Relaxed structures: Sr4TiCoO8

One point defect at a time was put into Sr4TiCoO8: O vacancy (next to 1 Co); Sr vacancy (site 2 of 2); O interstitial. The perfect cell has 28 atoms. Its lattice was held, and the atoms relaxed.

Sr4TiCoO8 (Cmmm), spin-polarized, relaxed in r2SCAN:
{"group": "Cmmm", "cell": {"a": 5.401, "b": 12.508, "c": 5.389}, "sites": [["Co", "2a", 0, 0, 0], ["O", "4i", 0, 0.1534, 0], ["O", "4j", 0, 0.3415, 0.5], ["O", "8o", 0.2459, 0, 0.245], ["Sr", "4i", 0, 0.3557, 0], ["Sr", "4j", 0, 0.1431, 0.5], ["Ti", "2c", 0, 0.5, 0.5]]}

Sr4TiCoO8 (Cmmm), spin-polarized, relaxed in PBEsol:
{"group": "Cmmm", "cell": {"a": 5.353, "b": 12.457, "c": 5.348}, "sites": [["Co", "2a", 0, 0, 0], ["O", "4i", 0, 0.1549, 0], ["O", "4j", 0, 0.3409, 0.5], ["O", "8o", 0.2456, 0, 0.2444], ["Sr", "4i", 0, 0.355, 0], ["Sr", "4j", 0, 0.1436, 0.5], ["Ti", "2c", 0, 0.5, 0.5]]}

A neutral O vacancy (next to 1 Co) in Sr4TiCoO8 (Cmmm), 28-atom cell, spin-polarized, relaxed in r2SCAN:
27
Lattice="2.7005 -6.254 0 5.401 0 5.3894 -5.401 0 5.3894" pbc="T T T"
O 1.382 -6.161 1.335
O 2.69 -1.997 2.619
Ti -0.002 -6.215 2.695
O 0.004 -4.241 2.668
Sr -0.002 -1.806 2.69
Sr 2.7 -4.466 2.864
O 1.364 -0.063 4.031
O -1.369 -0.006 4.034
O -1.377 -6.087 4.063
Sr 0.174 -4.476 5.389
Sr 5.235 -4.505 5.389
O 2.716 -4.178 5.389
O -0.099 -2.084 5.389
O 5.494 -2.107 5.389
Sr 2.738 -1.764 5.389
Sr -2.733 -1.66 5.389
Co -0.002 -0.202 5.389
Co 5.402 -0.179 5.389
O -1.377 -6.087 6.716
O 1.364 -0.063 6.748
O -1.369 -0.006 6.744
Sr 2.7 -4.466 7.915
Ti -0.002 -6.215 8.084
O 0.004 -4.241 8.111
Sr -0.002 -1.806 8.089
O 2.69 -1.997 8.16
O 1.382 -6.161 9.444

A neutral O vacancy (next to 1 Co) in Sr4TiCoO8 (Cmmm), 28-atom cell, spin-polarized, relaxed in PBEsol (doubtful):
27
Lattice="2.6764 -6.2287 0 5.3529 0 5.3484 -5.3529 0 5.3484" pbc="T T T"
O 1.373 -6.171 1.3
O 2.666 -1.998 2.612
Ti -0.001 -6.21 2.669
O 0.001 -4.239 2.664
Sr 0 -1.794 2.679
Sr 2.676 -4.461 2.815
O -1.327 -0.001 4.033
O 1.321 -0.047 4.025
O -1.378 -6.1 4.058
Sr 5.209 -4.479 5.348
Sr 0.146 -4.414 5.348
O 2.686 -4.259 5.348
O 5.429 -2.106 5.348
O -0.039 -2.005 5.348
Sr 2.67 -1.776 5.348
Sr -2.675 -1.645 5.348
Co 5.354 -0.13 5.348
Co -0.003 -0.047 5.348
O -1.378 -6.1 6.639
O -1.327 -0.001 6.664
O 1.321 -0.047 6.672
Sr 2.676 -4.461 7.881
Ti -0.001 -6.21 8.027
O 0.001 -4.239 8.033
Sr 0 -1.794 8.018
O 2.666 -1.998 8.085
O 1.373 -6.171 9.397

A neutral O vacancy (next to 1 Co) in Sr4TiCoO8 (Cmmm), 28-atom cell, spin-polarized, relaxed in HSE06 (doubtful):
27
Lattice="2.6936 -6.2377 0 5.3872 0 5.3803 -5.3872 0 5.3803" pbc="T T T"
O 1.386 -6.172 1.308
O 2.683 -1.979 2.627
Ti -0.002 -6.214 2.686
O 0.003 -4.265 2.679
Sr -0.001 -1.8 2.712
Sr 2.692 -4.468 2.849
O -1.347 -0.001 4.047
O 1.339 -0.048 4.037
O -1.392 -6.09 4.084
Sr 5.231 -4.49 5.38
Sr 0.16 -4.426 5.38
O 2.702 -4.273 5.38
O 5.487 -2.124 5.38
O -0.048 -2.006 5.38
Sr 2.679 -1.775 5.38
Sr -2.689 -1.64 5.38
Co 5.391 -0.165 5.38
Co -0.006 -0.051 5.38
O -1.392 -6.09 6.677
O -1.347 -0.001 6.714
O 1.339 -0.048 6.723
Sr 2.692 -4.468 7.911
Sr -0.001 -1.8 8.048
Ti -0.002 -6.214 8.075
O 0.003 -4.265 8.082
O 2.683 -1.979 8.134
O 1.386 -6.172 9.453

A neutral Sr vacancy (site 2 of 2) in Sr4TiCoO8 (Cmmm), 28-atom cell, spin-polarized, relaxed in r2SCAN:
27
Lattice="2.7005 -6.254 0 5.401 0 5.3894 -5.401 0 5.3894" pbc="T T T"
Ti 0.136 -6.225 2.695
Ti 5.232 -6.153 2.695
O -0.181 -4.332 2.695
Sr 0.026 -1.793 2.695
O 2.727 -1.8 2.695
O 4.04 -6.217 4.118
O -1.355 -0.013 4.112
O 4.106 -0.027 4.105
O -2.697 -4.387 5.288
O 0.001 -1.932 5.328
Sr 2.698 -1.832 5.335
Co 2.695 -6.208 5.416
Sr 0.006 -4.442 5.366
Sr 5.407 -4.442 5.413
Sr -2.703 -1.832 5.444
O 2.704 -4.387 5.49
O 5.403 -1.932 5.451
O -1.361 -6.217 6.661
O 1.294 -0.072 6.686
O -1.295 -0.027 6.674
O 4.046 -0.013 6.667
Sr 2.705 -4.488 8.084
O 0.212 -4.28 8.084
O 2.713 -1.955 8.084
Sr -0.039 -1.812 8.084
O 1.294 -0.072 9.482
Co 2.695 -6.208 10.752

A neutral Sr vacancy (site 2 of 2) in Sr4TiCoO8 (Cmmm), 28-atom cell, spin-polarized, relaxed in PBEsol:
27
Lattice="2.6764 -6.2287 0 5.3529 0 5.3484 -5.3529 0 5.3484" pbc="T T T"
Ti 0.116 -6.19 2.674
Ti 5.201 -6.127 2.674
O -0.164 -4.3 2.674
Sr 0.021 -1.787 2.674
O 2.684 -1.807 2.674
O 3.99 -6.187 4.088
O -1.33 -0.003 4.083
O 4.054 -0.036 4.063
O -2.67 -4.344 5.211
Sr 0.007 -4.413 5.327
O 0 -1.942 5.3
Sr 2.674 -1.84 5.299
Co 2.671 -6.194 5.377
Sr 5.359 -4.413 5.37
O 5.353 -1.942 5.397
Sr -2.678 -1.84 5.398
O 2.682 -4.344 5.485
O -1.363 -6.187 6.609
O 1.298 -0.078 6.646
O -1.299 -0.036 6.634
O 4.023 -0.003 6.614
Sr 2.683 -4.461 8.023
O 0.199 -4.252 8.023
O 2.705 -1.955 8.023
Sr -0.04 -1.811 8.023
O 1.298 -0.078 9.4
Co 2.671 -6.194 10.668

A neutral Sr vacancy (site 2 of 2) in Sr4TiCoO8 (Cmmm), 28-atom cell, spin-polarized, relaxed in HSE06:
27
Lattice="2.6936 -6.2377 0 5.3872 0 5.3803 -5.3872 0 5.3803" pbc="T T T"
Ti 0.15 -6.204 2.69
Ti 5.207 -6.139 2.69
O -0.187 -4.335 2.69
Sr 0.03 -1.806 2.69
O 2.717 -1.776 2.69
O 4.037 -6.197 4.112
O -1.358 -0.009 4.103
O 4.111 -0.036 4.112
O -2.691 -4.403 5.291
O 0.002 -1.913 5.306
Sr 2.691 -1.813 5.319
Co -2.697 -6.181 5.358
Co 2.69 -6.181 5.402
Sr 0.006 -4.434 5.361
Sr 5.393 -4.434 5.4
Sr -2.696 -1.813 5.442
O 2.696 -4.403 5.469
O 5.389 -1.913 5.454
O -1.35 -6.197 6.649
O -1.277 -0.036 6.649
O 1.278 -0.076 6.661
O 4.029 -0.009 6.657
Sr 2.696 -4.474 8.07
O 0.218 -4.279 8.07
O 2.7 -1.935 8.07
Sr -0.045 -1.811 8.07
O 1.278 -0.076 9.48

A neutral O interstitial in Sr4TiCoO8 (Cmmm), 28-atom cell, spin-polarized, relaxed in r2SCAN:
29
Lattice="2.7005 -6.254 0 5.401 0 5.3894 -5.401 0 5.3894" pbc="T T T"
O 0.712 -2.441 0.532
O 1.342 -6.073 1.308
Ti -0.016 -6.145 2.682
Sr 2.692 -4.357 2.656
O 2.736 -1.888 2.73
Sr -0.024 -1.722 2.725
O -0.097 -4.23 2.814
O 3.981 -6.197 4.028
O 1.376 -6.163 4.054
Sr 5.31 -4.51 5.303
O -2.592 -4.254 5.347
Sr -2.53 -1.728 5.346
O 5.095 -1.691 5.276
Co 2.682 -6.158 5.368
Co -2.721 -6.082 5.358
Sr -0.003 -4.39 5.396
O 2.678 -4.246 5.367
O 0.014 -1.852 5.391
Sr 2.581 -1.733 5.374
O -1.388 -6.18 6.697
O 1.363 -6.164 6.692
O 3.994 -6.166 6.7
Ti -0.033 -6.195 8.033
O 2.715 -1.887 8.041
Sr -0.019 -1.704 8.049
Sr 2.661 -4.374 8.074
O -0.042 -4.172 8.059
O 1.341 -6.106 9.422
O 1.3 -0.017 9.469

A neutral O interstitial in Sr4TiCoO8 (Cmmm), 28-atom cell, spin-polarized, relaxed in PBEsol:
29
Lattice="2.6764 -6.2287 0 5.3529 0 5.3484 -5.3529 0 5.3484" pbc="T T T"
O 0.684 -2.429 0.549
O 1.334 -6.053 1.296
Sr 2.663 -4.336 2.644
Ti -0.016 -6.119 2.666
O 2.714 -1.887 2.704
Sr -0.033 -1.717 2.734
O -0.086 -4.194 2.78
O 3.948 -6.175 3.999
O 1.357 -6.136 4.024
O 5.064 -1.684 5.214
Co -2.699 -6.056 5.316
Co 2.658 -6.135 5.33
Sr 5.26 -4.5 5.272
Sr 0.003 -4.368 5.349
O -2.574 -4.214 5.307
O 2.657 -4.208 5.325
Sr -2.509 -1.726 5.304
Sr 2.554 -1.736 5.34
O 0.012 -1.867 5.351
O -1.386 -6.159 6.636
O 1.35 -6.139 6.638
O 3.962 -6.144 6.65
Ti -0.035 -6.172 7.972
Sr 2.646 -4.352 8.007
O -0.042 -4.154 8.002
O 2.689 -1.894 7.983
Sr -0.013 -1.702 7.967
O 1.336 -6.087 9.354
O 1.293 -0.001 9.389

A neutral O interstitial in Sr4TiCoO8 (Cmmm), 28-atom cell, spin-polarized, relaxed in HSE06:
29
Lattice="2.6936 -6.2377 0 5.3872 0 5.3803 -5.3872 0 5.3803" pbc="T T T"
O 0.695 -2.426 0.521
O 1.346 -6.054 1.303
Ti -0.015 -6.129 2.681
Sr 2.685 -4.345 2.657
O 2.735 -1.867 2.729
Sr -0.026 -1.721 2.714
O -0.096 -4.233 2.811
O 1.364 -6.153 4.049
O 3.972 -6.181 4.027
Co -2.714 -6.058 5.349
Sr 5.299 -4.497 5.301
O -2.572 -4.256 5.34
Sr -2.534 -1.728 5.338
O 5.074 -1.687 5.259
Co 2.673 -6.146 5.361
Sr -0.001 -4.382 5.384
O 2.672 -4.257 5.354
O 0.014 -1.828 5.378
Sr 2.577 -1.725 5.369
O -1.383 -6.16 6.689
O 1.361 -6.151 6.676
O 3.988 -6.151 6.691
Ti -0.035 -6.176 8.021
O -0.044 -4.173 8.04
O 2.708 -1.875 8.025
Sr -0.017 -1.7 8.039
Sr 2.659 -4.361 8.057
O 1.342 -6.073 9.409
O 1.291 -0.021 9.459
